Relaxed point defects in Cu3PSe4 (Pmn21)

Each is one defect in a periodic cell, named by the atoms that it adds and removes. Nearby atoms may have rearranged, and its site needn't be the most stable one. Unless it was free, the lattice is the bulk crystal's, which may come from another functional.

As in place of one Se atom (AsCu24P8Se31, charge -1), relaxed in r2SCAN:
64
Lattice="7.6751 6.6676 -6.377 7.6751 -6.6676 -6.377 -7.6751 6.6676 -6.377" pbc="T T T"
P 7.655 5.505 -15.963
Se 5.788 4.43 -15.211
Se 9.515 4.419 -15.217
Se 3.839 7.87 -15.062
Cu 7.665 1.01 -12.808
P 3.84 1.146 -12.793
P 11.517 1.148 -12.786
Cu 1.913 4.497 -12.83
Cu 5.717 4.512 -12.826
Cu 9.61 4.491 -12.837
P 3.846 7.815 -12.79
Cu 1.938 11.166 -12.834
Se 1.997 2.237 -12.021
Se 5.697 2.237 -12.028
Se 9.657 2.229 -12.032
Se 3.82 5.728 -11.976
Se 1.996 8.908 -12.021
Se -0.006 5.492 -11.859
Se 7.674 5.48 -11.868
Se -0.009 12.137 -11.864
Cu 9.568 2.171 -9.655
P 7.659 -1.14 -9.608
Cu 3.83 -1.037 -9.596
Cu 11.492 -1.011 -9.589
Cu -1.893 2.174 -9.649
Cu 1.888 2.197 -9.648
Cu 5.762 2.18 -9.639
P 0.09 5.452 -9.559
P 7.676 5.515 -9.59
Cu 3.756 5.638 -9.563
Cu -1.9 8.842 -9.646
Cu 1.887 8.818 -9.636
Se -1.861 4.44 -8.86
Se 5.808 4.456 -8.855
Se 5.82 -2.236 -8.832
Se 9.512 -2.234 -8.836
Se 0.019 0.947 -8.821
Se 7.669 0.957 -8.798
As 1.915 4.376 -8.816
Se 9.532 4.433 -8.84
Se -0.018 7.603 -8.827
Se 3.833 1.171 -8.683
Se -3.836 7.854 -8.686
Se 3.845 7.872 -8.674
Cu -1.93 4.491 -6.482
Cu 1.93 4.498 -6.493
Cu 5.724 4.501 -6.47
Cu 7.691 -5.64 -6.39
Cu 5.747 -2.167 -6.445
Cu 0.013 1.026 -6.415
Cu 7.676 1.032 -6.388
P 3.833 1.148 -6.414
Se 5.7 -4.427 -5.652
Se -1.973 2.235 -5.654
Se 3.834 -0.953 -5.624
Se 1.995 2.238 -5.641
Se 5.685 2.241 -5.649
Se -3.828 5.711 -5.622
Se 3.836 5.723 -5.607
Se 0.016 5.463 -5.517
Cu -1.895 2.174 -3.275
Cu 1.903 2.168 -3.264
Cu 3.849 -1.024 -3.225
Se 0.004 0.95 -2.42

As in place of one Se atom (AsCu24P8Se31, charge +1), relaxed in r2SCAN:
64
Lattice="7.6751 6.6676 -6.377 7.6751 -6.6676 -6.377 -7.6751 6.6676 -6.377" pbc="T T T"
P 7.673 5.586 -15.946
Se 5.821 4.437 -15.221
Se 9.528 4.438 -15.22
Se 3.887 7.855 -15.07
Cu 7.674 1.031 -12.767
P 3.841 1.166 -12.772
P 11.509 1.166 -12.772
Cu 1.939 4.514 -12.818
Cu 5.758 4.489 -12.845
Cu 9.59 4.488 -12.845
P 3.858 7.817 -12.765
Cu 1.947 11.192 -12.812
Se 1.977 2.243 -12.034
Se 5.693 2.244 -12.007
Se 9.657 2.244 -12.007
Se 3.857 5.714 -11.989
Se 1.991 8.912 -12.045
Se -0.001 5.486 -11.857
Se 7.675 5.507 -11.873
Se 0 12.13 -11.86
Cu -1.893 8.848 -9.655
Cu 1.892 8.851 -9.657
P 7.675 -1.149 -9.59
Cu 3.845 -1.029 -9.562
Cu 11.506 -1.028 -9.562
Cu -1.859 2.192 -9.644
Cu 1.86 2.191 -9.644
Cu 5.754 2.159 -9.613
Cu 9.596 2.158 -9.612
P 0 5.538 -9.583
P 7.676 5.512 -9.6
Cu 3.867 5.686 -9.59
Se 5.825 -2.232 -8.828
Se 9.525 -2.231 -8.826
As 0 1.044 -8.754
Se 7.675 0.973 -8.79
Se 5.821 4.431 -8.819
Se 9.529 4.429 -8.816
Se -1.867 4.46 -8.831
Se 1.869 4.46 -8.829
Se 0.001 7.634 -8.802
Se 3.789 1.187 -8.692
Se -3.831 7.884 -8.677
Se 3.832 7.888 -8.677
Cu 7.671 -5.677 -6.405
Cu 5.733 -2.151 -6.443
Cu 0 1.044 -6.443
Cu 7.676 1.033 -6.391
P 3.818 1.149 -6.387
Cu -1.952 4.525 -6.446
Cu 1.955 4.528 -6.445
Cu 5.73 4.521 -6.438
Se 5.695 -4.422 -5.655
Se 5.686 2.243 -5.666
Se 3.816 -0.954 -5.612
Se -1.974 2.257 -5.635
Se 1.976 2.257 -5.638
Se -3.836 5.732 -5.598
Se 3.841 5.733 -5.598
Se 0.001 5.483 -5.487
Cu -1.896 2.168 -3.256
Cu 1.902 2.174 -3.259
Cu 3.807 -0.985 -3.213
Se 0.004 0.943 -2.431

As in place of one Se atom (AsCu24P8Se31, atomic moments summing to 0.8 μB), relaxed in r2SCAN:
64
Lattice="7.6751 6.6676 -6.377 7.6751 -6.6676 -6.377 -7.6751 6.6676 -6.377" pbc="T T T"
P 7.665 5.573 -15.945
Se 5.811 4.421 -15.228
Se 9.519 4.417 -15.228
Se 3.853 7.837 -15.06
Cu 5.75 4.485 -12.851
Cu 9.583 4.487 -12.852
Cu 7.665 1.016 -12.782
P 3.835 1.148 -12.784
P 11.498 1.149 -12.782
Cu 1.929 4.488 -12.832
P 3.843 7.807 -12.772
Cu 1.93 11.164 -12.826
Se 1.969 2.218 -12.043
Se 5.687 2.235 -12.015
Se 9.644 2.235 -12.021
Se 3.841 5.702 -12.002
Se 1.979 8.895 -12.042
Se -0.007 5.473 -11.867
Se 7.666 5.5 -11.873
Se -0.008 12.113 -11.856
Cu 1.885 8.833 -9.658
P 7.668 -1.168 -9.598
Cu 3.824 -1.041 -9.592
Cu 11.51 -1.039 -9.597
Cu 1.852 2.146 -9.65
Cu 9.58 2.149 -9.629
Cu -1.881 2.158 -9.645
Cu 5.751 2.151 -9.622
P -0.006 5.508 -9.595
P 7.667 5.489 -9.601
Cu 3.834 5.648 -9.604
Cu -1.893 8.836 -9.65
Se 5.812 -2.245 -8.844
Se 9.523 -2.246 -8.839
Se 7.666 0.945 -8.802
As -0.015 1.019 -8.774
Se -1.867 4.435 -8.841
Se 1.851 4.425 -8.84
Se 5.805 4.419 -8.837
Se 9.529 4.415 -8.832
Se -0.005 7.606 -8.809
Se 3.8 1.17 -8.685
Se -3.834 7.857 -8.682
Se 3.82 7.853 -8.68
Cu 5.735 -2.18 -6.461
Cu -0.011 1.022 -6.457
Cu -1.946 4.494 -6.462
Cu 1.936 4.493 -6.459
Cu 5.734 4.495 -6.456
Cu 7.667 -5.702 -6.425
Cu 7.664 1.024 -6.402
P 3.815 1.138 -6.397
Se 5.688 -4.447 -5.663
Se 5.678 2.229 -5.659
Se 3.821 -0.968 -5.626
Se -1.983 2.236 -5.636
Se 1.971 2.234 -5.64
Se -3.843 5.711 -5.621
Se 3.833 5.71 -5.626
Se -0.006 5.467 -5.492
Cu -1.913 2.157 -3.256
Cu 1.9 2.159 -3.263
Cu 3.826 -1.016 -3.226
Se -0.007 0.928 -2.447
